Relaxed surfaces of RhSm2Ca5 (R-3m)

Miller indices refer to the conventional cell with roughly a = 4.0 Å, c = 133.7 Å. A slab's termination, or an adsorbate's site, needn't be the most stable one. Unless it was free, the lattice is the bulk crystal's, which may come from another functional.

A (0001) slab (10 Ca, 2 Rh and 4 Sm atoms), relaxed in r2SCAN:
16
Lattice="4.0021 0 0 -2.001 3.4659 0 0 0 56.8706" pbc="T T F"
Sm 0 0 7.78
Rh 0 2.311 9.231
Sm 2.001 1.155 10.803
Ca 0 2.311 14.024
Ca 0 0 17.225
Ca 2.001 1.155 20.427
Ca 0 2.311 23.63
Ca 0 0 26.833
Ca 2.001 1.155 30.037
Ca 0 2.311 33.241
Ca 0 0 36.443
Ca 2.001 1.155 39.645
Ca 0 2.311 42.847
Sm 0 0 46.068
Rh 0 2.311 47.64
Sm 2.001 1.155 49.091
